Relaxed structures from a DFT study of these cases:
- tetrakis(dimethylamido)hafnium adsorbed on a full inhibitor layer of ethanethiol (bound by EtSH → C2H5S* + ½ H2; 6.3 per nm²) on bare Ru(0001)
- the reaction Hf(NMe2)4 → C8H23HfN4* + H* (by C-H scission; Hf(NMe2)4 = tetrakis(dimethylamido)hafnium) at a full inhibitor layer of ethanethiol (bound by EtSH → C2H5S* + ½ H2; 6.3 per nm²) on bare Ru(0001)
- the reaction Hf(NMe2)4 → Hf(NMe2)3* + NMe2* (Hf(NMe2)4 = tetrakis(dimethylamido)hafnium) at a full inhibitor layer of ethanethiol (bound by EtSH → C2H5S* + ½ H2; 6.3 per nm²) on bare Ru(0001)
- the reaction [C2H5S]* + Hf(NMe2)4 → NMe2* + [C2H5S]Hf(NMe2)3 (Hf(NMe2)4 = tetrakis(dimethylamido)hafnium) at a full inhibitor layer of ethanethiol (bound by EtSH → C2H5S* + ½ H2; 6.3 per nm²) on bare Ru(0001)
- tetrakis(dimethylamido)hafnium adsorbed on a full inhibitor layer of ethanethiol (bound by EtSH → C2H5S* + ½ H2; 6.3 per nm²), less one molecule per cell, on bare Ru(0001)
- the reaction Hf(NMe2)4 → C8H23HfN4* + H* (by C-H scission; Hf(NMe2)4 = tetrakis(dimethylamido)hafnium) at a full inhibitor layer of ethanethiol (bound by EtSH → C2H5S* + ½ H2; 6.3 per nm²), less one molecule per cell, on bare Ru(0001)
- the reaction [C2H5S]* + Hf(NMe2)4 → NMe2* + [C2H5S]Hf(NMe2)3 (Hf(NMe2)4 = tetrakis(dimethylamido)hafnium) at a full inhibitor layer of ethanethiol (bound by EtSH → C2H5S* + ½ H2; 6.3 per nm²), less one molecule per cell, on bare Ru(0001)
- the reaction Hf(NMe2)4 → Hf(NMe2)3* + NMe2* (Hf(NMe2)4 = tetrakis(dimethylamido)hafnium) at a full inhibitor layer of ethanethiol (bound by EtSH → C2H5S* + ½ H2; 6.3 per nm²), less one molecule per cell, on bare Ru(0001)

They can include metastable forms and reference structures, such as a clean host or a free molecule. Learned potentials proposed many of the starting structures, and made any amorphous part.

A slab (C26H69HfN4Ru100S9, net moment 0.5 μB), relaxed in r2SCAN+rVV10 with the first 50 atoms held:
209
Lattice="13.485 0 0 -6.7425 11.6784 0 0 0 32.5" pbc="T T F"
Ru 0 1.557 6
Ru 2.697 1.557 6
Ru 5.394 1.557 6
Ru 8.091 1.557 6
Ru 10.788 1.557 6
Ru -1.349 3.893 6
Ru 1.348 3.893 6
Ru 4.045 3.893 6
Ru 6.742 3.893 6
Ru 9.439 3.893 6
Ru -2.697 6.229 6
Ru 0 6.229 6
Ru 2.697 6.229 6
Ru 5.394 6.229 6
Ru 8.091 6.229 6
Ru -4.046 8.564 6
Ru -1.349 8.564 6
Ru 1.348 8.564 6
Ru 4.045 8.564 6
Ru 6.742 8.564 6
Ru -5.394 10.9 6
Ru -2.697 10.9 6
Ru 0 10.9 6
Ru 2.697 10.9 6
Ru 5.394 10.9 6
Ru 1.348 0.779 8.126
Ru 4.045 0.779 8.126
Ru 6.742 0.779 8.126
Ru 9.439 0.779 8.126
Ru 12.136 0.779 8.126
Ru 0 3.114 8.126
Ru 2.697 3.114 8.126
Ru 5.394 3.114 8.126
Ru 8.091 3.114 8.126
Ru 10.788 3.114 8.126
Ru -1.349 5.45 8.126
Ru 1.348 5.45 8.126
Ru 4.045 5.45 8.126
Ru 6.742 5.45 8.126
Ru 9.439 5.45 8.126
Ru -2.697 7.786 8.126
Ru 0 7.786 8.126
Ru 2.697 7.786 8.126
Ru 5.394 7.786 8.126
Ru 8.091 7.786 8.126
Ru -4.046 10.121 8.126
Ru -1.349 10.121 8.126
Ru 1.348 10.121 8.126
Ru 4.045 10.121 8.126
Ru 6.742 10.121 8.126
Ru -0.01 1.565 10.236
Ru 8.091 1.556 10.227
Ru 10.787 1.552 10.247
Ru -1.355 3.898 10.248
Ru 1.346 3.893 10.228
Ru 4.046 3.89 10.241
Ru 6.741 3.887 10.24
Ru -2.698 6.23 10.223
Ru 8.094 6.216 10.244
Ru -4.04 8.559 10.237
Ru -1.355 8.566 10.246
Ru 4.041 8.565 10.248
Ru 6.744 8.561 10.23
Ru -2.7 10.902 10.245
Ru -0.007 10.902 10.232
Ru 2.695 10.884 10.24
Ru 5.388 10.905 10.24
Ru 2.695 1.561 10.253
Ru 5.391 1.568 10.252
Ru 9.436 3.895 10.258
Ru -0.004 6.22 10.252
Ru 2.699 6.239 10.272
Ru 5.368 6.235 10.26
Ru 1.37 8.549 10.283
Ru -5.394 10.896 10.25
Ru 1.345 0.783 12.299
Ru 4.009 0.764 12.32
Ru 6.74 0.814 12.306
Ru 9.448 0.802 12.307
Ru 12.131 0.765 12.313
Ru 0.003 3.135 12.298
Ru 2.695 3.122 12.321
Ru 5.386 3.122 12.335
Ru 8.041 3.103 12.283
Ru 10.748 3.076 12.319
Ru -1.354 5.427 12.322
Ru 1.319 5.448 12.309
Ru 6.743 5.427 12.278
Ru 4.074 5.454 12.344
Ru -2.696 7.796 12.306
Ru -0.019 7.785 12.309
Ru 5.41 7.756 12.319
Ru 8.094 7.793 12.285
Ru -4.031 10.144 12.329
Ru -1.353 10.11 12.306
Ru 4.039 10.13 12.31
Ru 6.751 10.106 12.305
Ru 1.344 10.154 12.296
Ru 9.41 5.45 12.375
Ru 2.711 7.822 12.621
H 8.067 4.683 13.363
S -0.061 1.635 14.028
S -2.667 6.283 14.024
S 6.91 8.579 14.05
S -0.036 10.959 14.002
S 4.045 3.786 14.101
S 1.236 6.84 14.11
S 10.081 1.872 14.291
S -3.304 11.232 14.303
S 3.73 9.119 14.365
H 7.774 2.168 15.024
H 2.451 10.99 15.114
H 8.748 3.634 15.187
H 5.054 6.549 15.206
H 6.609 4.725 15.284
H 2.22 1.293 15.449
C 8.741 2.559 15.357
H -1.197 3.15 15.408
H -5.434 11.473 15.426
H 4.301 1.916 15.509
H 1.631 9.463 15.457
C 2.582 9.986 15.515
C 2.295 0.217 15.602
H 2.707 5.83 15.637
H -4.939 9.321 15.574
C -0.384 2.465 15.653
C 4.373 2.977 15.749
H 7.782 5.966 15.657
H 0.521 3.044 15.841
C 1.881 6.522 15.808
C -2.629 6.685 15.825
C 7.589 8.826 15.752
C -0.338 11.146 15.821
H 5.656 0.258 15.881
H -1.699 7.243 15.939
H -1.743 9.536 15.945
H 5.41 3.201 16.007
H -3.464 7.368 15.993
C 7.081 5.26 16.116
H 6.261 10.491 16.083
H 2.285 7.468 16.169
H 7.773 7.835 16.166
H 0.298 5.131 16.25
C 5.104 6.545 16.29
H 0.597 11.506 16.251
H -1.917 4.738 16.415
H -0.091 9.06 16.357
C -0.83 9.859 16.447
H 11.879 0.928 16.517
H 2.377 3.369 16.477
H 9.838 4.964 16.645
C 6.64 9.62 16.62
H 7.641 4.551 16.724
C -2.679 5.459 16.709
C 0.826 5.956 16.73
C -0.742 1.536 16.789
C 9.034 2.215 16.806
C 3.408 3.406 16.834
N 6.086 5.924 16.949
H 4.346 7.067 16.858
H 5.783 9.008 16.9
C 3.118 10.025 16.933
H 9.057 1.134 16.962
H 0.092 6.711 17.014
H 4.01 10.648 17.005
C -3.913 11.555 16.982
H 3.817 0.312 17.149
H 0.084 0.878 17.054
H 10.004 2.61 17.115
H -3.82 10.475 17.12
H 3.612 4.426 17.168
H 3.376 9.029 17.297
H 8.271 2.638 17.466
H -1.046 10.009 17.51
H 7.142 9.961 17.531
H 1.291 5.576 17.645
H 2.361 10.437 17.61
H -1.006 2.123 17.676
H 3.48 2.737 17.697
H 2.161 0.262 17.759
H -2.497 5.731 17.753
H 8.83 6.586 18.323
H -4.619 8.351 18.385
H 6.721 2.218 18.837
H 5.314 3.276 18.92
H 2.895 7.324 18.918
C 8.715 7.448 18.994
Hf 6.228 5.899 19.062
H 4.499 8.062 19.067
C 6.24 3 19.442
N 7.093 4.161 19.617
C 3.781 7.397 19.568
N 7.414 7.431 19.634
H 8.926 3.111 19.69
H -3.952 7.396 19.729
N 4.373 6.098 19.829
H 2.56 5.016 19.901
H 7.27 9.517 19.94
C 8.346 3.846 20.266
H 5.955 2.548 20.404
H 8.953 4.746 20.375
C 3.46 5.205 20.505
H 3.475 7.902 20.495
C 7.206 8.57 20.496
H 3.939 4.246 20.706
H 6.222 8.52 20.967
H 8.185 3.424 21.268
H 7.959 8.611 21.296
H 3.128 5.623 21.465
